Relaxed structures from a DFT study of an O vacancy holding one H in amorphous In-Sn oxide (In:Sn = 9:1)

They can include metastable forms and reference structures, such as a clean host or a free molecule. Learned potentials proposed many of the starting structures, and made any amorphous part.

A periodic cell (HIn54O92Sn6, charge +1), relaxed in r2SCAN:
153
Lattice="12.6583 0 0 0 12.6583 0 0 0 12.6583" pbc="T T T"
O 12.564 1.721 0.051
O 9.756 3.434 0.057
O 6.525 8.964 0.123
O 10.072 9.314 0.083
O 2.734 0.093 0.217
O 3.809 10.01 0.233
In 8.117 10.345 0.226
O 11.196 6.385 0.284
O 3.1 3.214 0.496
Sn 5.101 3.087 0.647
O 8.908 12.205 0.609
In 4.619 11.946 0.781
O 3.897 6.354 0.921
In 11.125 0.398 1.06
O 7.285 3.13 1.131
In 9.38 7.537 1.069
In 7.54 0.992 1.222
O 5.405 1.188 1.221
In 2.231 4.993 1.303
In 1.767 1.646 1.352
In 11.974 9.588 1.354
O 1.352 9.89 1.443
In 2.702 8.257 1.489
O 1.014 6.725 1.745
O 6.669 6.83 1.997
In 9.329 3.729 2.054
O 11.62 4.09 2.103
O 8.33 9.144 2.132
O 6.035 11.178 2.099
In 6.097 9.035 2.242
O 11.26 11.32 2.228
O 9.78 1.593 2.291
Sn 11.819 6.129 2.346
O 9.602 5.893 2.403
O 5.007 4.021 2.535
O 11.118 8.087 2.528
O 0.1 0.996 2.619
O 1.617 3.386 2.673
H 2.983 0.745 2.778
In 4.761 6.18 2.859
O 4.23 8.322 2.961
O 7.115 1.069 3.347
O 2.817 5.775 3.645
In 12.411 2.779 3.748
In 7.977 6.239 3.692
In 6.311 2.94 3.828
O 8.156 4.083 3.796
In 12.318 11.877 3.891
In 9.292 0.692 4.104
In 8.783 9.688 4.099
In 6.329 11.852 4.074
O 12.332 6.232 4.313
O 6.574 9.543 4.316
In 2.902 3.82 4.383
O 6.06 6.227 4.48
O 1.583 11.71 4.504
In 3.146 0.414 4.562
O 4.325 2.272 4.621
O 0.667 8.778 4.625
O 8.329 11.62 4.552
O 9.066 7.674 4.826
In 11.344 8.058 4.783
O 10.721 10.104 4.85
O 11.345 0.769 4.936
O 11.04 3.88 4.936
In 1.735 7.023 4.916
O 4.591 11.656 5.151
O 1.176 3.152 5.381
O 8.516 1.798 5.575
In 5.152 8.956 5.634
In 9.156 3.736 5.752
O 6.376 3.583 5.926
In 1.499 10.168 5.854
O 3.103 8.57 5.971
O 3.932 5.015 6.073
Sn 5.908 5.517 6.318
In 12.471 4.426 6.495
O 8.134 5.479 6.51
O 3.127 0.949 6.669
In 4.903 2.325 6.71
O 12.416 11.33 6.661
O 1.155 6.21 6.767
O 6.242 7.503 6.817
O 10.94 8.07 6.947
Sn 11.584 0.614 6.981
O 6.12 0.666 7.047
In 8.785 7.48 6.986
In 10.581 10.283 7.038
O 11.666 2.545 7.318
O 8.609 9.589 7.325
O 9.85 12.366 7.29
In 4.469 11.992 7.408
In 8.164 1.043 7.468
O 4.969 9.927 7.512
O 2.52 11.002 7.552
O 8.94 3.043 7.812
In 2.881 5.281 7.841
In 1.921 2.013 8.021
O 11.222 5.329 7.998
O 1.06 8.951 8.072
Sn 3.145 9.095 8.101
O 1.253 3.97 8.184
O 3.853 3.109 8.288
In 12.39 7.171 8.293
O 0.384 0.534 8.434
O 5.798 5.28 8.401
O 3.734 7.2 8.476
In 7.789 4.581 8.594
In 0.719 11.061 8.739
O 8.131 6.837 8.936
In 5.99 7.415 8.947
In 7.798 10.529 8.936
In 10.69 3.402 9.014
O 11.367 10.516 9.106
O 7.759 12.588 9.248
O 4.419 0.032 9.419
O 6.827 3.003 9.734
O 6.471 9.276 9.716
O 10.534 1.364 9.822
O 0.948 6.497 9.931
In 4.907 3.79 10.036
O 3.239 5.04 10.103
O 3.268 9.397 10.124
O 1.725 2.054 10.217
O 9.176 4.55 10.211
O 11.028 7.85 10.232
In 1.293 4.245 10.334
In 6.158 0.738 10.437
In 9.46 6.584 10.547
In 12.466 1.013 10.632
O 12.045 3.48 10.551
In 3.082 7.11 10.581
O 1.4 11.805 10.617
O 8.941 10.615 10.739
In 9.308 0.134 10.931
In 3.077 0.655 10.885
O 5.152 7.311 10.936
Sn 10.874 9.912 10.929
O 4.724 2.074 11.334
In 5.16 9.667 11.261
O 7.779 1.362 11.697
In 7.939 3.485 11.659
O 5.931 11.65 11.742
O 11.226 12.048 11.704
In 0.134 7.103 11.81
O 12.558 9.383 11.871
O 5.896 4.521 11.977
In 1.888 10.246 11.984
O 2.049 7.942 12.133
O 8.256 6.625 12.203
O 0.882 4.938 12.309
In 11.764 3.791 12.597
In 6.157 6.606 12.6

A periodic cell (HIn54O92Sn6, charge +1), relaxed in HSE06:
153
Lattice="12.6583 0 0 0 12.6583 0 0 0 12.6583" pbc="T T T"
O 12.538 1.715 0.046
O 9.76 3.466 0.05
O 6.537 9.031 0.121
O 10.096 9.342 0.123
O 2.731 0.141 0.242
O 3.789 10.008 0.214
O 11.223 6.429 0.302
In 8.169 10.326 0.288
O 3.116 3.227 0.478
Sn 5.111 3.086 0.637
O 8.882 12.199 0.663
In 4.592 11.95 0.774
O 3.883 6.344 0.923
In 11.082 0.411 1.022
O 7.303 3.11 1.089
In 9.408 7.544 1.072
In 7.514 0.99 1.219
O 5.399 1.192 1.211
In 2.235 5.007 1.244
In 1.785 1.708 1.335
In 11.991 9.601 1.373
O 1.36 9.864 1.428
In 2.7 8.239 1.467
O 1.049 6.711 1.77
In 9.332 3.731 2.04
O 6.641 6.838 1.98
O 11.624 4.133 2.079
O 5.991 11.18 2.094
In 6.082 9.044 2.229
O 8.322 9.115 2.16
O 11.376 11.383 2.216
O 9.808 1.601 2.294
Sn 11.841 6.162 2.323
O 9.594 5.898 2.382
O 5.045 4.027 2.505
O 11.131 8.103 2.526
O 0.14 1.134 2.617
O 1.656 3.461 2.645
H 2.97 0.78 2.801
In 4.754 6.188 2.853
O 4.231 8.32 2.91
O 7.111 1.096 3.34
In 12.439 2.913 3.709
O 2.857 5.819 3.724
In 7.966 6.221 3.657
In 6.309 2.957 3.825
O 8.172 4.073 3.782
In 12.476 12.057 3.784
In 6.332 11.871 4.037
In 9.322 0.673 4.09
In 8.724 9.643 4.147
O 12.317 6.25 4.285
O 6.534 9.541 4.318
In 2.909 3.858 4.388
O 6.069 6.164 4.465
O 8.322 11.613 4.456
O 1.634 11.724 4.54
In 3.183 0.45 4.568
O 4.321 2.319 4.628
O 0.638 8.77 4.686
O 9.021 7.619 4.84
In 11.316 8.038 4.793
O 11.349 0.696 4.946
In 1.709 7.031 4.933
O 10.616 10.005 4.924
O 11.042 3.876 4.963
O 4.633 11.732 5.153
O 1.168 3.209 5.329
O 8.573 1.765 5.576
In 5.148 8.954 5.661
In 9.151 3.715 5.75
O 6.397 3.571 5.917
In 1.464 10.179 5.873
O 3.1 8.59 5.976
O 3.969 4.963 6.114
Sn 5.927 5.501 6.316
In 12.481 4.364 6.53
O 8.137 5.45 6.544
O 3.134 0.973 6.667
In 4.909 2.349 6.714
O 12.406 11.297 6.706
O 1.166 6.175 6.769
O 6.212 7.482 6.811
Sn 11.589 0.576 6.978
In 8.795 7.452 6.994
O 10.934 8.018 6.973
O 6.117 0.701 7.089
In 10.574 10.251 7.06
O 11.646 2.501 7.318
O 9.859 12.347 7.318
O 8.614 9.553 7.374
In 4.46 12.011 7.401
In 8.17 1.018 7.455
O 4.947 9.953 7.5
O 2.507 11 7.559
O 8.926 3.021 7.817
In 2.894 5.263 7.844
O 11.26 5.285 8.013
In 1.977 1.967 8.092
O 1.066 8.94 8.084
Sn 3.14 9.099 8.094
O 1.29 3.92 8.177
O 3.879 3.095 8.313
In 12.418 7.136 8.255
O 0.387 0.524 8.442
O 5.811 5.271 8.401
O 3.729 7.202 8.473
In 7.784 4.56 8.597
In 0.714 11.049 8.756
O 8.116 6.834 8.934
In 5.98 7.398 8.946
In 10.681 3.379 9.007
In 7.798 10.494 8.968
O 11.369 10.49 9.132
O 7.744 12.553 9.24
O 4.372 0.114 9.377
O 6.427 9.271 9.695
O 10.532 1.365 9.841
O 6.824 3.009 9.76
O 0.93 6.485 9.913
In 4.904 3.793 10.053
O 3.228 5.04 10.094
O 3.27 9.375 10.114
O 9.164 4.551 10.208
O 1.722 2.035 10.251
In 1.277 4.248 10.314
O 10.997 7.845 10.289
In 6.138 0.748 10.404
O 12.043 3.469 10.537
In 9.426 6.583 10.538
In 12.459 1.014 10.631
In 3.088 7.11 10.566
O 1.41 11.78 10.631
O 8.937 10.599 10.764
In 9.295 0.114 10.887
In 3.086 0.643 10.912
O 5.155 7.303 10.947
Sn 10.868 9.902 10.947
O 4.732 2.084 11.336
In 5.155 9.676 11.261
In 7.948 3.44 11.644
O 7.782 1.317 11.678
O 5.774 11.699 11.676
O 11.188 12.057 11.702
In 0.107 7.118 11.761
O 12.549 9.387 11.88
O 5.901 4.522 11.983
In 1.884 10.205 11.965
O 2.03 7.914 12.109
O 8.259 6.692 12.204
O 0.862 4.934 12.286
In 11.765 3.778 12.58
In 6.17 6.595 12.593

A periodic cell (HIn54O92Sn6, charge -1), relaxed in r2SCAN:
153
Lattice="12.6583 0 0 0 12.6583 0 0 0 12.6583" pbc="T T T"
O 6.624 8.874 0.113
In 7.822 10.617 0.129
O 9.717 3.309 0.205
O 9.893 9.473 0.239
O 3.784 9.884 0.178
In 1.534 1.976 0.303
O 11.294 6.318 0.304
O 8.82 12.453 0.582
O 3.209 3.114 0.823
In 4.516 11.785 0.841
O 5.25 1.069 0.864
In 10.927 0.467 1.007
O 3.798 6.276 0.985
In 9.41 7.536 1.035
In 7.302 1.138 1.196
In 11.867 9.68 1.419
O 7.457 3.186 1.462
In 2.224 4.907 1.526
In 2.718 8.155 1.485
O 1.359 9.913 1.485
O 1.027 6.669 1.776
O 6.568 6.598 1.895
O 6.304 11.06 1.918
O 11.853 11.601 2.046
O 0.736 1.253 2.142
O 11.682 4.078 2.138
In 6.164 8.912 2.215
Sn 4.186 2.116 2.251
In 9.408 3.657 2.279
H 3.351 11.675 2.341
In 1.351 11.925 2.306
O 9.686 5.868 2.401
Sn 11.842 6.109 2.418
O 11.156 8.095 2.51
O 8.262 8.533 2.549
O 10.116 1.619 2.597
In 4.788 6.084 2.894
O 4.288 8.317 2.927
O 4.933 3.902 3.088
O 6.484 1.125 3.227
O 1.662 3.664 3.154
In 12.547 2.625 3.638
In 8.015 6.404 3.599
O 2.896 5.926 3.793
O 8.214 4.269 3.994
In 6.308 11.826 3.977
O 8.372 11.67 4.128
In 9.751 0.491 4.341
In 6.561 2.912 4.253
O 12.323 6.314 4.389
O 6.495 9.608 4.358
In 8.622 9.608 4.351
O 1.689 12.088 4.368
O 6.113 6.375 4.54
O 0.644 8.883 4.606
In 3.345 0.651 4.697
In 3.067 3.981 4.705
O 11.748 0.958 4.845
In 11.313 8.118 4.817
O 11.162 3.837 4.907
O 10.543 10.052 4.921
In 1.714 7.119 4.97
O 9.108 7.57 5.011
O 4.45 2.401 5.138
O 4.566 11.639 5.074
O 8.463 1.847 5.305
In 5.112 8.767 5.59
In 1.462 10.461 5.57
O 1.422 3.077 5.787
In 9.292 3.788 5.807
O 3.044 8.546 5.928
O 4.011 5.24 6.205
O 6.479 3.606 6.282
Sn 6.008 5.575 6.392
In 12.491 4.439 6.461
O 12.422 11.312 6.666
Sn 11.787 0.672 6.821
O 8.193 5.43 6.77
O 1.163 6.182 6.797
O 9.94 12.512 6.84
O 6.201 0.456 6.872
O 3.225 0.848 6.877
O 6.296 7.523 6.896
O 10.984 8.13 7.036
In 10.554 10.322 7.033
In 8.877 7.436 7.127
In 5.073 2.239 7.18
O 8.565 9.668 7.249
In 8.169 0.993 7.297
In 4.49 11.833 7.305
O 11.717 2.579 7.369
O 4.887 9.795 7.433
O 2.428 10.901 7.409
In 1.825 2.174 7.72
O 9.007 2.892 7.759
O 11.123 5.367 7.875
In 2.875 5.264 7.952
Sn 3.058 9.035 8.032
O 3.641 3.216 8.317
In 12.4 7.101 8.28
O 1.011 8.846 8.255
O 0.486 0.564 8.369
O 1.123 4.047 8.37
O 5.806 5.304 8.507
O 3.687 7.183 8.534
In 7.573 4.184 8.566
In 0.635 10.934 8.615
In 7.753 10.51 8.921
O 6.296 2.536 9.039
In 10.684 3.457 9.025
In 6.02 7.377 9.02
O 8.182 7.147 9.074
O 11.225 10.578 9.117
O 7.821 12.595 9.172
O 4.47 12.263 9.389
O 6.34 9.327 9.636
O 10.553 1.466 9.825
O 0.903 6.523 10.027
O 8.924 4.386 10.149
O 3.183 9.396 10.109
In 4.769 3.703 10.19
O 3.149 5.042 10.261
In 6.056 0.698 10.361
In 1.162 4.268 10.434
O 10.913 7.888 10.393
In 12.366 0.729 10.537
In 9.463 6.388 10.488
O 1.24 11.692 10.47
In 2.962 0.442 10.58
O 11.707 4.396 10.571
In 3.018 7.131 10.618
O 1.474 1.99 10.657
O 8.791 10.664 10.769
In 9.185 0.305 10.882
O 4.42 1.847 11.01
O 5.086 7.375 10.995
Sn 10.705 9.985 10.986
In 5.136 9.617 11.24
O 6.168 4.647 11.481
O 7.615 1.565 11.568
O 11.029 12.001 11.609
In 12.61 7.308 11.718
O 6.029 11.559 11.773
In 1.876 10.203 11.888
In 7.891 3.66 12.018
O 12.433 9.498 11.95
O 8.363 6.441 12.247
O 1.921 7.973 12.16
O 12.091 1.737 12.454
In 6.208 6.509 12.506
In 11.588 3.943 12.595
O 1.012 4.21 12.552
O 2.518 12.563 12.652

A periodic cell (HIn54O92Sn6, charge -1), relaxed in HSE06:
153
Lattice="12.6583 0 0 0 12.6583 0 0 0 12.6583" pbc="T T T"
O 2.507 12.603 0.031
O 6.603 8.897 0.103
O 3.766 9.916 0.129
In 7.798 10.624 0.108
O 9.715 3.417 0.184
O 9.911 9.488 0.242
In 1.503 1.964 0.342
O 11.334 6.322 0.315
O 8.794 12.443 0.568
O 3.182 3.08 0.846
In 4.516 11.78 0.836
O 5.261 1.051 0.909
In 10.894 0.432 1.001
O 3.762 6.244 1.002
In 9.443 7.558 1.04
In 7.309 1.147 1.203
O 7.472 3.183 1.418
In 11.889 9.678 1.401
In 2.216 4.888 1.524
In 2.698 8.127 1.47
O 1.368 9.908 1.469
O 1.044 6.652 1.819
O 6.547 6.606 1.872
O 6.301 11.045 1.911
O 11.881 11.599 2.004
O 0.762 1.262 2.2
In 9.409 3.662 2.249
O 11.68 4.081 2.156
In 6.162 8.899 2.203
Sn 4.173 2.107 2.255
H 3.377 11.664 2.342
In 1.366 11.927 2.288
O 9.69 5.883 2.388
Sn 11.849 6.114 2.415
O 10.041 1.593 2.549
O 11.174 8.106 2.494
O 8.257 8.525 2.536
In 4.78 6.081 2.881
O 4.281 8.31 2.861
O 4.935 3.881 3.06
O 6.561 1.128 3.247
O 1.672 3.69 3.171
In 8.02 6.386 3.579
In 12.579 2.645 3.68
O 2.931 5.936 3.856
In 6.336 11.821 3.938
O 8.243 4.237 3.972
O 8.389 11.655 4.141
In 6.547 2.934 4.235
In 9.722 0.521 4.319
O 6.496 9.59 4.344
In 8.626 9.595 4.321
O 1.745 12.047 4.34
O 12.314 6.335 4.373
O 6.145 6.265 4.501
In 3.393 0.624 4.674
In 3.07 3.978 4.715
O 0.64 8.875 4.669
In 11.312 8.112 4.821
O 11.707 0.967 4.864
O 11.178 3.835 4.944
O 10.526 10.022 4.944
In 1.719 7.123 4.983
O 9.094 7.567 4.996
O 4.453 2.405 5.135
O 4.639 11.648 5.092
O 8.482 1.838 5.344
In 5.104 8.871 5.625
In 1.42 10.486 5.583
O 1.407 3.07 5.779
In 9.29 3.778 5.804
O 3.062 8.553 5.938
O 4.026 5.184 6.234
O 6.491 3.616 6.26
Sn 6.007 5.579 6.375
In 12.496 4.414 6.5
O 12.4 11.326 6.68
Sn 11.753 0.677 6.839
O 3.216 0.838 6.834
O 8.201 5.437 6.758
O 1.171 6.164 6.792
O 6.238 7.532 6.853
O 9.932 12.503 6.912
O 6.187 0.491 6.955
O 10.979 8.113 7.037
In 10.549 10.315 7.044
In 8.884 7.439 7.105
In 5.085 2.273 7.169
In 8.169 0.998 7.317
O 8.575 9.66 7.284
In 4.471 11.867 7.336
O 11.699 2.572 7.389
O 2.403 10.898 7.407
O 4.856 9.835 7.468
In 1.838 2.154 7.69
O 8.998 2.904 7.769
O 11.16 5.362 7.899
In 2.886 5.245 7.957
Sn 3.033 9.036 8.026
In 12.424 7.089 8.25
O 3.647 3.181 8.328
O 1 8.851 8.258
O 0.478 0.575 8.363
O 1.159 4.019 8.366
O 5.822 5.328 8.479
O 3.664 7.184 8.528
In 7.579 4.21 8.556
In 0.629 10.949 8.625
In 7.759 10.498 8.94
In 10.674 3.457 9.037
O 8.149 7.168 9.03
In 5.99 7.395 8.983
O 6.303 2.58 9.055
O 11.236 10.554 9.128
O 7.811 12.58 9.185
O 4.435 12.305 9.408
O 6.329 9.328 9.629
O 10.552 1.466 9.847
O 0.889 6.511 10.019
O 8.929 4.437 10.133
O 3.17 9.377 10.095
In 4.782 3.704 10.197
O 3.154 5.034 10.247
In 6.053 0.709 10.349
In 1.181 4.237 10.432
O 10.874 7.898 10.427
In 9.395 6.448 10.469
O 1.246 11.694 10.482
In 2.964 0.468 10.635
In 12.361 0.742 10.556
O 11.757 4.295 10.573
In 3.015 7.123 10.605
O 1.463 1.975 10.696
O 8.796 10.652 10.771
In 9.181 0.294 10.865
O 4.444 1.861 11.027
O 5.082 7.372 10.984
Sn 10.707 9.986 10.994
In 5.125 9.617 11.225
O 6.193 4.669 11.466
O 7.628 1.558 11.551
O 11.017 12.001 11.598
In 12.595 7.308 11.685
O 6.017 11.561 11.76
O 12.437 9.489 11.937
In 1.87 10.174 11.861
In 7.888 3.638 11.988
O 1.913 7.949 12.147
O 8.367 6.534 12.24
O 12.071 1.716 12.494
In 6.236 6.531 12.483
In 11.608 3.943 12.602
O 1.02 4.194 12.556

A periodic cell (In54O93Sn6), relaxed in r2SCAN:
153
Lattice="12.6583 0 0 0 12.6583 0 0 0 12.6583" pbc="T T T"
O 7.126 9.222 0.228
O 10.107 9.489 0.196
In 2.052 2.161 0.301
O 10.1 2.524 0.251
O 0.399 0.943 0.412
O 4.402 9.668 0.595
O 7.792 4.119 0.701
In 4.707 11.996 0.693
In 10.848 0.536 0.891
O 5.754 1.239 0.874
In 8.826 7.968 0.901
O 8.893 12.316 0.937
O 3.464 3.437 1
O 3.523 6.397 1.125
O 0.497 6.723 1.355
In 11.961 9.704 1.421
In 2.936 8.419 1.53
O 1.53 10.031 1.495
In 1.957 5.094 1.656
O 6.566 6.734 1.718
O 11.86 11.649 1.942
In 1.244 12.139 1.857
In 7.345 0.412 2.037
O 3.134 0.657 1.969
In 9.321 3.781 2.082
O 11.383 4.357 2.133
O 9.548 6.288 2.086
In 6.056 9.2 2.094
Sn 4.669 2.37 2.163
O 6.008 11.344 2.254
Sn 11.553 6.348 2.536
O 11.032 1.644 2.743
O 11.166 8.348 2.715
O 8.393 2.027 2.773
O 5.596 4.058 2.795
In 4.839 6.105 2.796
O 8.026 8.7 2.768
O 1.289 3.611 3.005
O 4.424 8.335 3.169
O 5.867 1.183 3.544
In 7.995 6.572 3.56
O 2.734 6.002 3.689
O 8.435 4.513 3.946
O 3.749 2.531 3.996
In 12.269 2.825 3.988
O 8.252 11.95 3.971
O 1.314 12.347 3.986
In 6.957 2.952 4.083
In 9.75 0.753 4.168
In 3.121 0.626 4.274
O 12.383 6.497 4.376
In 8.559 9.79 4.487
In 6.107 11.914 4.48
In 2.691 4.133 4.632
O 6.036 6.497 4.562
O 0.685 9.012 4.836
O 6.504 9.869 4.807
In 11.314 8.28 4.948
O 4.064 11.535 4.867
O 9.151 7.595 5.037
In 1.725 7.233 5.136
O 10.463 10.21 5.061
O 11.146 4.228 5.15
O 11.482 1.163 5.281
O 8.462 1.943 5.439
In 1.125 10.886 5.393
In 5.144 8.495 5.458
O 1.185 3.288 5.742
O 6.083 3.519 5.883
In 9.299 3.851 5.895
O 3.868 5.216 6.162
O 3.245 8.222 6.22
O 6.093 0.284 6.415
O 3.228 1.092 6.407
Sn 5.93 5.474 6.358
O 8.023 5.318 6.685
O 12.263 11.431 6.747
In 12.45 4.682 6.756
In 5.039 2.13 6.994
O 1.103 6.361 6.974
O 6.259 7.41 7.031
In 4.162 11.858 6.99
In 8.788 7.347 7.118
O 10.978 8.161 7.144
O 8.457 9.508 7.129
Sn 11.582 0.782 7.242
In 10.405 10.345 7.187
O 2.344 10.775 7.21
In 7.947 1.087 7.311
O 9.75 12.496 7.332
O 4.97 9.914 7.401
In 1.799 2.266 7.529
O 11.858 2.766 7.476
O 9.049 2.963 7.87
In 2.963 5.325 8.039
O 0.759 0.629 8.23
O 3.683 3.096 8.233
Sn 3.175 9.005 8.167
In 6.898 10.272 8.217
O 1.272 4.122 8.409
O 5.735 5.078 8.42
O 11.219 5.471 8.435
In 0.673 11.009 8.544
O 6.473 2.239 8.621
In 12.435 7.299 8.557
O 1.182 8.912 8.701
In 7.706 4.295 8.838
O 3.759 7.15 8.849
O 7.524 12.169 8.775
O 4.474 12.494 8.944
O 8.255 6.54 9.034
In 10.793 3.355 9.142
O 11.291 10.698 9.137
In 6.099 7.062 9.206
O 10.991 1.111 9.307
O 6.548 9.002 9.738
In 9.493 12.479 9.835
In 4.861 3.437 10.009
In 6.207 0.495 10.156
O 3.562 9.591 10.174
O 1.064 6.336 10.272
O 11.15 7.984 10.273
In 3.101 0.305 10.387
O 9.291 4.183 10.361
O 3.315 4.808 10.375
O 1.259 11.743 10.38
In 1.273 4.146 10.49
In 9.79 6.312 10.515
O 8.994 10.55 10.519
In 12.58 0.837 10.757
O 1.834 1.928 10.824
O 12.094 3.086 10.767
O 8.117 1.061 10.923
O 6.618 4.192 10.878
O 4.66 1.635 11.005
In 3.253 6.819 10.959
Sn 10.886 9.947 10.977
O 5.349 7.027 11.283
In 5.439 9.354 11.425
In 2.041 10.156 11.649
O 11.043 12.151 11.552
O 6.077 11.518 11.653
In 8.265 2.912 11.78
O 8.368 6.834 11.914
In 0.11 7.275 11.889
O 12.613 9.496 11.97
O 11.206 5.884 12.059
O 2.165 8.091 12.163
In 8.088 10.954 12.331
O 2.967 11.97 12.269
In 6.712 5.727 12.482
In 11.612 3.944 12.656
O 1.066 4.105 12.65

A periodic cell (HIn54O92Sn6, charge +1), relaxed in r2SCAN:
153
Lattice="12.6583 0 0 0 12.6583 0 0 0 12.6583" pbc="T T T"
O 9.732 3.429 0.025
O 12.523 1.74 0.075
O 6.548 9.186 0.082
O 10.138 9.297 0.08
O 2.629 0.086 0.349
O 11.182 6.348 0.257
O 3.801 9.972 0.336
In 8.281 10.32 0.299
O 3.081 3.239 0.508
Sn 5.08 3.108 0.616
O 8.912 12.248 0.572
O 3.899 6.391 0.922
In 4.519 11.97 0.894
In 11.148 0.397 1.101
O 7.273 3.11 1.098
In 9.406 7.52 1.061
In 7.467 0.97 1.212
O 5.333 1.22 1.266
In 1.685 1.691 1.348
In 2.233 5.01 1.31
In 11.991 9.587 1.409
In 2.736 8.247 1.506
O 1.38 9.911 1.611
O 0.979 6.749 1.675
In 9.308 3.721 2.029
O 6.661 6.897 1.959
O 11.594 4.075 2.097
O 8.364 9.133 2.145
O 6.103 11.265 2.056
In 6.106 9.099 2.198
O 11.21 11.303 2.25
O 9.787 1.612 2.281
Sn 11.819 6.102 2.344
O 9.593 5.885 2.388
O 5.044 4.086 2.477
O 11.12 8.061 2.531
O 0.094 0.953 2.679
O 1.583 3.392 2.664
In 4.774 6.208 2.859
O 4.269 8.359 2.997
H 1.673 10.818 3.226
O 7.118 1.105 3.336
O 2.798 5.774 3.577
In 7.977 6.264 3.671
In 12.381 2.768 3.774
In 6.311 2.992 3.792
O 8.151 4.108 3.783
In 9.248 0.76 4.086
In 8.767 9.707 4.122
O 1.54 11.335 4.072
In 12.106 11.792 4.053
In 6.323 11.899 4.088
O 12.34 6.195 4.297
O 6.58 9.592 4.282
In 3.117 0.48 4.401
In 2.877 3.823 4.374
O 4.36 2.329 4.544
O 6.073 6.298 4.481
O 8.341 11.654 4.538
O 0.649 8.694 4.643
O 9.073 7.688 4.825
In 11.328 8.003 4.789
O 10.73 10.094 4.848
In 1.738 6.949 4.947
O 11.306 0.84 4.96
O 11.031 3.897 4.975
O 4.52 11.659 5.048
O 1.141 3.222 5.356
O 8.493 1.837 5.582
In 5.143 8.927 5.554
In 9.147 3.767 5.763
In 1.486 10.086 5.847
O 6.355 3.641 5.916
O 3.103 8.536 5.944
O 3.898 5.156 6.023
Sn 5.887 5.564 6.322
O 12.468 11.415 6.438
O 3.108 0.984 6.549
O 8.136 5.509 6.527
In 12.478 4.393 6.559
In 4.934 2.299 6.651
O 1.139 6.191 6.813
O 6.253 7.544 6.819
O 6.163 0.627 6.9
Sn 11.619 0.655 7.002
In 8.779 7.51 6.989
O 10.956 8.084 6.951
In 10.64 10.297 7.045
O 8.649 9.623 7.302
In 4.457 12.01 7.28
O 9.905 12.363 7.318
O 11.63 2.563 7.366
O 4.962 9.951 7.427
In 8.19 1.035 7.452
O 2.516 11.014 7.466
O 8.929 3.054 7.827
In 2.881 5.261 7.838
O 1.079 8.977 8.014
O 11.235 5.337 8.056
Sn 3.182 9.097 8.059
In 2.116 1.926 8.157
O 3.926 3.207 8.204
O 1.304 3.881 8.215
In 12.395 7.182 8.32
O 0.419 0.506 8.449
O 5.817 5.337 8.424
O 3.749 7.209 8.471
In 7.791 4.615 8.584
In 0.824 11.067 8.779
O 8.138 6.907 8.947
In 7.83 10.533 8.922
In 6 7.474 8.962
O 4.272 0.415 9.131
In 10.665 3.416 9.053
O 11.469 10.53 9.076
O 7.717 12.593 9.229
O 6.817 2.998 9.7
O 6.404 9.383 9.694
O 10.519 1.373 9.858
In 4.913 3.846 10.015
O 0.958 6.521 9.956
O 3.239 5.069 10.108
O 3.247 9.422 10.081
O 9.148 4.586 10.22
O 11.055 7.9 10.233
In 6.081 0.856 10.274
O 1.79 1.995 10.308
In 1.323 4.208 10.351
In 9.478 6.625 10.544
In 12.482 1.04 10.646
O 12.069 3.442 10.555
In 3.068 7.149 10.56
O 8.988 10.628 10.72
O 1.475 11.782 10.658
Sn 10.94 9.957 10.926
In 9.288 0.149 10.953
In 3.189 0.546 10.971
O 5.143 7.392 10.957
O 4.712 2.154 11.332
In 5.093 9.74 11.258
O 5.147 11.907 11.491
In 7.917 3.447 11.637
O 7.666 1.304 11.671
O 11.252 12.04 11.698
O 5.918 4.554 11.948
In 0.17 7.095 11.862
O 12.589 9.414 11.947
O 2.069 7.992 12.143
In 1.892 10.276 12.081
O 8.238 6.74 12.174
O 0.884 4.933 12.306
In 11.738 3.818 12.585
In 6.147 6.61 12.581
